Relaxed crystal structures

VCrBe4 (P-3m1), relaxed in r2SCAN:
{"group": "P-3m1", "cell": {"a": 4.338, "c": 7.054}, "sites": [["V", "2d", "1/3", "2/3", 0.0646], ["Cr", "2d", "1/3", "2/3", 0.4362], ["Be", "1a", 0, 0, 0], ["Be", "1b", 0, 0, 0.5], ["Be", "6i", 0.17, 0.83, 0.75]]}

MnBe5 (P-3m1), relaxed in r2SCAN:
{"group": "P-3m1", "cell": {"a": 4.194, "c": 6.792}, "sites": [["Be", "2d", "1/3", "2/3", 0.0676], ["Mn", "2d", "1/3", "2/3", 0.4415], ["Be", "1a", 0, 0, 0], ["Be", "1b", 0, 0, 0.5], ["Be", "6i", 0.1684, 0.8316, 0.7523]]}

TiVBe4 (P-3m1), relaxed in r2SCAN:
{"group": "P-3m1", "cell": {"a": 4.465, "c": 7.22}, "sites": [["Ti", "2d", "1/3", "2/3", 0.0714], ["V", "2d", "1/3", "2/3", 0.4349], ["Be", "1a", 0, 0, 0], ["Be", "1b", 0, 0, 0.5], ["Be", "6i", 0.1701, 0.8299, 0.7414]]}

CoBe5 (P-3m1), relaxed in r2SCAN:
{"group": "P-3m1", "cell": {"a": 4.142, "c": 6.591}, "sites": [["Be", "2d", "1/3", "2/3", 0.0671], ["Co", "2d", "1/3", "2/3", 0.4372], ["Be", "1a", 0, 0, 0], ["Be", "1b", 0, 0, 0.5], ["Be", "6i", 0.17, 0.83, 0.7463]]}

ScTiBe4 (P-3m1), relaxed in r2SCAN:
{"group": "P-3m1", "cell": {"a": 4.661, "c": 7.66}, "sites": [["Sc", "2d", "1/3", "2/3", 0.0729], ["Ti", "2d", "1/3", "2/3", 0.4448], ["Be", "1a", 0, 0, 0], ["Be", "1b", 0, 0, 0.5], ["Be", "6i", 0.167, 0.833, 0.74]]}

TiCrBe4 (P-3m1), relaxed in r2SCAN:
{"group": "P-3m1", "cell": {"a": 4.435, "c": 7.274}, "sites": [["Ti", "2d", "1/3", "2/3", 0.068], ["Cr", "2d", "1/3", "2/3", 0.4381], ["Be", "1a", 0, 0, 0], ["Be", "1b", 0, 0, 0.5], ["Be", "6i", 0.1684, 0.8316, 0.743]]}

VMnBe4 (P-3m1), relaxed in r2SCAN:
{"group": "P-3m1", "cell": {"a": 4.337, "c": 7.066}, "sites": [["V", "2d", "1/3", "2/3", 0.0661], ["Mn", "2d", "1/3", "2/3", 0.4323], ["Be", "1a", 0, 0, 0], ["Be", "1b", 0, 0, 0.5], ["Be", "6i", 0.1692, 0.8308, 0.7505]]}

TiFeBe4 (P-3m1), relaxed in r2SCAN:
{"group": "P-3m1", "cell": {"a": 4.366, "c": 7.133}, "sites": [["Ti", "2d", "1/3", "2/3", 0.0709], ["Fe", "2d", "1/3", "2/3", 0.4368], ["Be", "1a", 0, 0, 0], ["Be", "1b", 0, 0, 0.5], ["Be", "6i", 0.1689, 0.8311, 0.7353]]}
